Relaxed crystal structures

ZnInGaO4 (R3m), relaxed in r2SCAN+rVV10:
{"group": "R3m", "cell": {"a": 3.302, "c": 25.697}, "sites": [["Zn", "3a", 0, 0, 0], ["In", "3a", 0, 0, 0.2157], ["Ga", "3a", 0, 0, 0.4317], ["O", "3a", 0, 0, 0.0978], ["O", "3a", 0, 0, 0.3552], ["O", "3a", 0, 0, 0.5074], ["O", "3a", 0, 0, 0.9236]]}

LiZnInF6 (P321), relaxed in r2SCAN+rVV10:
{"group": "P321", "cell": {"a": 8.852, "c": 4.59}, "sites": [["Li", "3e", 0.3017, 0, 0], ["Zn", "3f", 0.6436, 0, 0.5], ["In", "1b", 0, 0, 0.5], ["In", "2d", "1/3", "2/3", 0], ["F", "6g", 0.1033, 0.8741, 0.2605], ["F", "6g", 0.1061, 0.5391, 0.2443], ["F", "6g", 0.2146, 0.7757, 0.7567]]}

ZnIn2O4 (Fd-3m), relaxed in r2SCAN+rVV10:
{"group": "Fd-3m", "origin": 2, "cell": {"a": 8.898}, "sites": [["Zn", "8a", 0.125, 0.125, 0.125], ["In", "16d", 0.5, 0.5, 0.5], ["O", "32e", 0.2558, 0.2558, 0.2558]]}

CuZn3AlS5 (P1), relaxed in r2SCAN+rVV10:
{"group": "P1", "cell": {"a": 6.19, "b": 6.508, "c": 9.936, "alpha": 109.12, "beta": 89.97, "gamma": 90.05}, "sites": [["Cu", "1a", 0, 0, 0], ["Cu", "1a", 0.4993, 0.865, 0.4006], ["Zn", "1a", 0.0031, 0.1974, 0.3971], ["Zn", "1a", 0.4942, 0.2674, 0.2009], ["Zn", "1a", 0.4965, 0.4597, 0.5941], ["Zn", "1a", 0.4966, 0.6644, 0.0036], ["Zn", "1a", 0.9885, 0.3938, 0.8033], ["Zn", "1a", 0.9949, 0.7956, 0.5968], ["Al", "1a", 0.4953, 0.056, 0.7993], ["Al", "1a", 0.9941, 0.5972, 0.2005], ["S", "1a", 0.3688, -0.0043, 0.9955], ["S", "1a", 0.3701, 0.3862, 0.8], ["S", "1a", 0.3719, 0.8014, 0.602], ["S", "1a", 0.3734, 0.1929, 0.3976], ["S", "1a", 0.3597, 0.6026, 0.2031], ["S", "1a", 0.8677, 0.8603, 0.3942], ["S", "1a", 0.8714, 0.2695, 0.1971], ["S", "1a", 0.8731, 0.6687, 0.0055], ["S", "1a", 0.8714, 0.4617, 0.6012], ["S", "1a", 0.8604, 0.0573, 0.8004]]}

ZnIn2S4 (P63mc), relaxed in r2SCAN+rVV10:
{"group": "P6_3mc", "cell": {"a": 3.875, "c": 24.458}, "sites": [["Zn", "2a", 0, 0, 0], ["In", "2b", "1/3", "2/3", 0.1562], ["In", "2b", "1/3", "2/3", 0.8187], ["S", "2a", 0, 0, 0.1051], ["S", "2a", 0, 0, 0.3619], ["S", "2b", "1/3", "2/3", 0.7189], ["S", "2b", "1/3", "2/3", 0.9791]]}
